Relaxed structures from a DFT study of the etch step *OH + *OH → *O + H2O(g) (H2O forming from OH and a neighbouring OH; once the site has reacted with 2 HBr) on bare rutile TiO2(110)

They can include metastable forms and reference structures, such as a clean host or a free molecule. Learned potentials proposed many of the starting structures, and made any amorphous part.

A slab (Br2H12O77Ti36), relaxed in r2SCAN+rVV10 with the first 54 atoms held:
127
Lattice="10.9719 0 0 3.3121 10.4601 0 0 0 25" pbc="T T F"
H 0.693 0.504 6
H 3.074 2.247 6
H 5.455 3.991 6
H 7.835 5.734 6
H 10.216 7.477 6
H 12.597 9.221 6
H 6.201 1.511 6.433
O 2.484 1.582 6.391
O 4.865 3.325 6.391
H 8.581 3.255 6.433
H 10.962 4.998 6.433
O 7.245 5.068 6.391
H 2.371 6.741 6.433
O 9.626 6.812 6.391
H 4.751 8.485 6.433
O 12.007 8.555 6.391
H 7.132 10.228 6.433
O 3.415 10.299 6.391
O 6.676 0.872 7.001
O 9.057 2.615 7.001
O 11.438 4.358 7.001
O 2.846 6.102 7.001
O 5.227 7.845 7.001
O 7.608 9.588 7.001
Ti 0 0 8.27
Ti 5.486 0 8.27
O 9.032 0.152 8.27
O 4.321 1.591 8.27
Ti 2.381 1.743 8.27
Ti 7.867 1.743 8.27
O 11.413 1.895 8.27
O 6.701 3.335 8.27
Ti 4.761 3.487 8.27
Ti 10.247 3.487 8.27
O 2.821 3.639 8.27
O 9.082 5.078 8.27
Ti 1.656 5.23 8.27
Ti 7.142 5.23 8.27
O 5.202 5.382 8.27
O 11.463 6.821 8.27
Ti 4.037 6.973 8.27
Ti 9.523 6.973 8.27
O 7.583 7.125 8.27
O 2.871 8.565 8.27
Ti 6.417 8.717 8.27
Ti 11.903 8.717 8.27
O 9.963 8.869 8.27
O 5.252 10.308 8.27
O 6.676 0.872 9.538
O 9.057 2.615 9.538
O 11.438 4.358 9.538
O 2.846 6.102 9.538
O 5.227 7.845 9.538
O 7.608 9.588 9.538
O 2.39 1.732 10.299
O 4.776 3.48 10.286
O 7.176 5.219 10.297
O 9.548 6.955 10.305
O 11.926 8.698 10.303
O 3.332 10.458 10.302
Ti 3.564 2.568 11.412
Ti 5.992 4.392 11.412
O 8.627 0.71 11.523
Ti 9.043 2.625 11.483
O 7.129 2.772 11.535
O 4.805 5.931 11.517
Ti 2.853 6.125 11.483
Ti 10.701 7.842 11.506
O 3.294 7.983 11.544
Ti 13.12 9.619 11.507
Ti 1.136 0.789 11.614
O 4.743 1.027 11.56
O 11.011 2.461 11.565
O 2.422 4.194 11.553
O 9.512 4.494 11.586
Ti 8.427 6.165 11.61
O 11.906 6.242 11.579
O 7.182 7.675 11.56
O 9.574 9.431 11.553
O 5.679 9.736 11.577
Ti 6.685 0.863 11.703
Ti 11.473 4.325 11.693
Ti 5.248 7.83 11.706
Ti 7.617 9.58 11.676
O 2.4 1.754 12.832
O 4.777 3.485 12.836
O 7.141 5.214 12.835
O 9.547 6.971 12.836
O 11.924 8.714 12.827
O 3.314 10.457 12.838
O 8.997 2.524 13.475
O 2.967 6.118 13.481
O 7.631 9.58 13.536
O 6.683 0.867 13.552
O 11.474 4.332 13.617
O 5.251 7.815 13.552
Ti 2.371 1.744 14.624
Ti 10.071 3.307 14.644
Ti 4.783 3.467 14.609
Ti 7.173 5.22 14.627
Ti 11.918 8.71 14.61
Ti 1.889 5.357 14.659
O 9.039 0.081 14.927
O 11.462 1.93 14.93
O 2.828 3.623 14.946
O 9.112 5.033 14.867
O 11.506 6.786 14.868
O 7.625 7.046 14.933
O 2.87 8.575 14.93
O 10.033 8.813 14.93
O 5.264 10.357 14.916
O 4.295 1.63 14.961
Ti 7.812 1.681 15.048
O 6.681 3.344 14.953
O 5.272 5.338 14.97
Ti 6.465 8.715 15
Ti 8.793 10.432 15.011
Ti 9.582 6.923 15.086
Ti 4.137 6.996 15.052
Ti 3.324 10.418 15.139
O 9.098 2.611 15.988
O 2.849 6.076 16.001
O 6.661 0.831 16.119
O 5.28 7.866 16.113
O 7.633 9.562 16.087
Br 0.021 0.024 17.504
Br 9.644 6.821 17.468
